Relaxed surfaces of NiBe3Zn2 (R-3m)

Miller indices refer to the conventional cell with roughly a = 4.4 Å, c = 11.0 Å. A slab's termination, or an adsorbate's site, needn't be the most stable one. Unless it was free, the lattice is the bulk crystal's, which may come from another functional.

A (10-11) slab (12 Be, 4 Ni and 8 Zn atoms), relaxed in RPBE with the first 12 atoms held:
24
Lattice="4.5138 0 0 -0.0915 7.7646 0 0 0 21.2882" pbc="T T F"
Ni 0 0 9.275
Be 2.257 0 9.275
Be 3.362 1.941 9.275
Be -0.046 3.882 9.275
Ni 2.211 3.882 9.275
Be 1.06 5.823 9.275
Zn 1.097 1.946 10.644
Zn 3.308 5.828 10.644
Be 3.362 0.656 11.102
Be 1.06 4.538 11.102
Zn 3.325 3.248 11.56
Zn 1.022 7.13 11.56
Zn 1.006 4.54 7.103
Be 3.341 3.381 7.486
Be 0.978 7.06 7.545
Zn 3.278 5.884 7.843
Zn 1.06 1.925 7.905
Be 0.003 1.303 12.948
Ni 2.262 1.299 12.884
Ni 4.43 5.187 12.883
Be 3.289 7.106 12.882
Be 1.087 3.24 13.043
Be 2.176 5.203 12.969
Zn 3.355 3.243 14.105

A (10-11) slab (12 Be, 4 Ni and 8 Zn atoms), relaxed in RPBE with the first 13 atoms held:
24
Lattice="4.5138 0 0 -0.0915 7.7646 0 0 0 21.2882" pbc="T T F"
Zn 1.006 4.54 5.853
Be 3.341 3.381 6.236
Be 0.978 7.06 6.295
Zn 3.278 5.884 6.593
Zn 1.06 1.925 6.655
Ni 0 0 8.025
Be 2.257 0 8.025
Be 3.362 1.941 8.025
Be -0.046 3.882 8.025
Ni 2.211 3.882 8.025
Be 1.06 5.823 8.025
Zn 1.097 1.946 9.394
Zn 3.308 5.828 9.394
Be 3.377 0.651 9.847
Be 1.092 4.519 9.875
Zn 3.356 3.241 10.196
Zn 1.032 7.138 10.491
Ni 2.284 1.321 11.623
Ni 4.434 5.168 11.627
Be 3.302 7.107 11.649
Be 0.015 1.315 11.699
Be 2.187 5.197 11.736
Be 1.102 3.24 11.796
Zn 3.365 3.243 12.805

A (10-11) slab (12 Be, 4 Ni and 8 Zn atoms), relaxed in RPBE with the first 13 atoms held:
24
Lattice="4.5138 0 0 -0.0915 7.7646 0 0 0 21.2882" pbc="T T F"
Zn 3.355 3.243 5.933
Be 1.087 3.24 6.996
Be 0.003 1.303 7.09
Be 2.176 5.203 7.069
Ni 2.262 1.299 7.155
Ni 4.43 5.187 7.156
Be 3.289 7.106 7.156
Zn 3.325 3.248 8.478
Zn 1.022 7.13 8.478
Be 3.362 0.656 8.936
Be 1.06 4.538 8.936
Zn 1.097 1.946 9.394
Zn 3.308 5.828 9.394
Ni 2.207 3.872 10.69
Be 4.458 3.859 10.716
Be 1.075 5.822 10.715
Ni 4.5 0.02 10.812
Be 3.359 1.944 10.842
Be 2.258 0.02 10.861
Zn 1.061 1.942 12.144
Zn 3.267 5.871 12.187
Be 3.323 3.41 12.536
Be 0.952 7.003 12.503
Zn 1.008 4.521 12.902

A (10-11) slab with Cl added as an adsorbate (24 Be, 1 Cl, 8 Ni and 16 Zn atoms), relaxed in RPBE with the first 26 atoms held:
49
Lattice="4.4223 7.7646 0 -4.6054 7.7646 0 0 0 21.2882" pbc="T T F"
Zn -1.159 3.243 5.933
Zn -1.251 11.007 5.933
Be 1.087 3.24 6.996
Be 0.995 11.005 6.996
Be 0.003 1.303 7.09
Be -2.338 5.203 7.069
Be 2.176 5.203 7.069
Be -0.089 9.067 7.09
Ni -0.084 5.187 7.156
Be -1.224 7.106 7.156
Be 3.289 7.106 7.156
Ni -2.343 9.063 7.155
Ni 2.171 9.063 7.155
Ni -0.176 12.952 7.156
Zn -1.189 3.248 8.478
Zn -3.491 7.13 8.478
Zn 1.022 7.13 8.478
Zn -1.28 11.012 8.478
Be 1.06 4.538 8.936
Be -1.243 8.42 8.936
Be 3.271 8.42 8.936
Be 0.968 12.303 8.936
Zn 1.097 1.946 9.394
Zn -1.206 5.828 9.394
Zn 3.308 5.828 9.394
Zn 1.006 9.711 9.394
Be -0.076 3.864 10.746
Ni 2.201 3.878 10.727
Be -3.425 5.809 10.71
Be -0.142 11.612 10.718
Ni 2.104 11.625 10.665
Ni -0.089 7.78 10.847
Ni 4.401 7.76 10.81
Be 1.055 5.825 10.874
Be -2.341 7.763 10.87
Be 2.159 7.766 10.879
Be -1.249 9.699 10.853
Be 3.258 9.698 10.871
Zn -1.274 5.82 12.136
Zn 0.948 9.771 12.135
Zn -1.272 13.569 12.122
Zn -3.552 9.603 12.185
Be -3.559 6.963 12.512
Be -1.242 3.4 12.569
Be -1.254 11.141 12.557
Be 0.885 7.175 12.714
Zn 0.984 4.313 12.944
Zn 0.941 12.289 12.968
Cl 1.165 6.955 14.587

A (10-11) slab with OH added as an adsorbate (24 Be, 1 H, 8 Ni, 1 O and 16 Zn atoms), relaxed in RPBE with the first 26 atoms held:
50
Lattice="4.4223 7.7646 0 -4.6054 7.7646 0 0 0 21.2882" pbc="T T F"
Zn -1.159 3.243 5.933
Zn -1.251 11.007 5.933
Be 1.087 3.24 6.996
Be 0.995 11.005 6.996
Be 0.003 1.303 7.09
Be -2.338 5.203 7.069
Be 2.176 5.203 7.069
Be -0.089 9.067 7.09
Ni -0.084 5.187 7.156
Be -1.224 7.106 7.156
Be 3.289 7.106 7.156
Ni -2.343 9.063 7.155
Ni 2.171 9.063 7.155
Ni -0.176 12.952 7.156
Zn -1.189 3.248 8.478
Zn -3.491 7.13 8.478
Zn 1.022 7.13 8.478
Zn -1.28 11.012 8.478
Be 1.06 4.538 8.936
Be -1.243 8.42 8.936
Be 3.271 8.42 8.936
Be 0.968 12.303 8.936
Zn 1.097 1.946 9.394
Zn -1.206 5.828 9.394
Zn 3.308 5.828 9.394
Zn 1.006 9.711 9.394
Be -0.065 3.866 10.75
Be 1.091 5.82 10.723
Ni -2.414 11.608 10.718
Be -0.149 11.623 10.726
Ni 2.111 11.64 10.686
Be -2.351 7.738 10.767
Ni -0.122 7.772 10.821
Ni 4.418 7.768 10.764
Be -3.461 5.834 10.889
Be 2.175 7.767 10.871
Be -1.248 9.701 10.871
Be 3.262 9.697 10.892
Zn 0.976 2.028 12.231
Zn -1.22 5.83 12.16
Zn 3.274 5.867 12.169
Zn 0.965 9.665 12.171
Be 0.947 6.997 12.518
Be -1.226 3.412 12.568
Be -1.263 11.217 12.565
Be -3.577 7.197 12.668
Zn 0.93 12.175 12.943
Zn 1.028 4.584 12.958
O -3.445 8.227 13.791
H -2.636 8.271 14.323

A (10-11) slab with OH added as an adsorbate (24 Be, 1 H, 8 Ni, 1 O and 16 Zn atoms), relaxed in RPBE with the first 26 atoms held:
50
Lattice="4.4223 7.7646 0 -4.6054 7.7646 0 0 0 21.2882" pbc="T T F"
Zn 1.006 4.54 5.853
Zn 0.914 12.304 5.853
Be -1.173 3.381 6.236
Be -1.264 11.145 6.236
Be -3.536 7.06 6.295
Be 0.978 7.06 6.295
Zn -1.236 5.884 6.593
Zn 3.278 5.884 6.593
Zn 1.06 1.925 6.655
Zn 0.969 9.689 6.655
Ni 0 0 8.025
Be -1.151 1.941 8.025
Ni -2.303 3.882 8.025
Be -0.046 3.882 8.025
Ni 2.211 3.882 8.025
Be -3.454 5.823 8.025
Be 1.06 5.823 8.025
Be -2.348 7.765 8.025
Ni -0.092 7.765 8.025
Be 2.165 7.765 8.025
Be -1.243 9.706 8.025
Be -0.137 11.647 8.025
Zn 1.097 1.946 9.394
Zn -1.206 5.828 9.394
Zn 3.308 5.828 9.394
Zn 1.006 9.711 9.394
Be -1.235 8.407 9.849
Be 1.135 4.56 9.914
Be 3.294 8.375 9.854
Be 1.003 12.255 9.887
Zn -1.144 3.25 10.194
Zn -1.269 11.006 10.22
Zn 1.023 7.142 10.441
Zn -3.497 7.1 10.496
Be 0.009 1.387 11.645
Ni -0.085 5.155 11.633
Be -1.198 7.082 11.642
Ni -2.35 9.02 11.615
Ni 2.196 9.142 11.577
Ni -0.114 12.822 11.637
Be 3.313 7.238 11.736
Be -0.046 9.009 11.676
Be 1.131 3.23 11.84
Be -2.316 5.191 11.778
Be 1.012 10.977 11.849
Be 2.107 5.177 11.916
Zn -1.142 3.26 12.819
Zn -1.195 10.775 12.822
O 2.993 6.167 12.866
H 2.885 6.333 13.815
